Relaxed crystal structures

LaRuAl (Pnma), relaxed in r2SCAN:
{"group": "Pnma", "cell": {"a": 7.239, "b": 4.017, "c": 8.521}, "sites": [["La", "4c", 0.0292, 0.25, 0.1836], ["Ru", "4c", 0.2761, 0.25, 0.8748], ["Al", "4c", 0.1295, 0.25, 0.5507]]}

LuRuAl (Pnma), relaxed in r2SCAN:
{"group": "Pnma", "cell": {"a": 6.831, "b": 3.981, "c": 7.973}, "sites": [["Lu", "4c", 0.0323, 0.25, 0.1736], ["Ru", "4c", 0.2691, 0.25, 0.866], ["Al", "4c", 0.1369, 0.25, 0.5538]]}

LuRuAl (Cmcm), relaxed in r2SCAN:
{"group": "Cmcm", "cell": {"a": 5.282, "b": 9.054, "c": 8.799}, "sites": [["Lu", "8f", 0, 0.3277, 0.0593], ["Ru", "4a", 0, 0, 0], ["Ru", "4c", 0, 0.8213, 0.25], ["Al", "8g", 0.2469, 0.0785, 0.25]]}

LuOsAl (Pnma), relaxed in r2SCAN:
{"group": "Pnma", "cell": {"a": 6.871, "b": 4, "c": 7.96}, "sites": [["Lu", "4c", 0.0331, 0.25, 0.1719], ["Os", "4c", 0.2695, 0.25, 0.8664], ["Al", "4c", 0.1366, 0.25, 0.5543]]}

YCoAl (Pnma), relaxed in PBEsol:
{"group": "Pnma", "cell": {"a": 6.671, "b": 3.976, "c": 7.8}, "sites": [["Y", "4c", 0.0335, 0.25, 0.1774], ["Co", "4c", 0.2699, 0.25, 0.872], ["Al", "4c", 0.1363, 0.25, 0.5563]]}

SmCoAl (Pnma), relaxed in r2SCAN:
{"group": "Pnma", "cell": {"a": 6.816, "b": 4.108, "c": 7.96}, "sites": [["Sm", "4c", 0.0344, 0.25, 0.1759], ["Co", "4c", 0.2733, 0.25, 0.8709], ["Al", "4c", 0.1322, 0.25, 0.5528]]}

ScCoAl (Pnma), relaxed in PBEsol:
{"group": "Pnma", "cell": {"a": 6.233, "b": 3.889, "c": 7.518}, "sites": [["Sc", "4c", 0.0321, 0.25, 0.1751], ["Co", "4c", 0.2594, 0.25, 0.8679], ["Al", "4c", 0.1421, 0.25, 0.5553]]}

YNiAl (Pnma), relaxed in PBEsol:
{"group": "Pnma", "cell": {"a": 6.653, "b": 4.217, "c": 7.531}, "sites": [["Y", "4c", 0.0355, 0.25, 0.1764], ["Ni", "4c", 0.2735, 0.25, 0.8788], ["Al", "4c", 0.1393, 0.25, 0.5611]]}

NdNiAl (Pnma), relaxed in r2SCAN:
{"group": "Pnma", "cell": {"a": 6.917, "b": 4.367, "c": 7.614}, "sites": [["Nd", "4c", 0.0497, 0.25, 0.1688], ["Ni", "4c", 0.2829, 0.25, 0.8742], ["Al", "4c", 0.1297, 0.25, 0.5611]]}
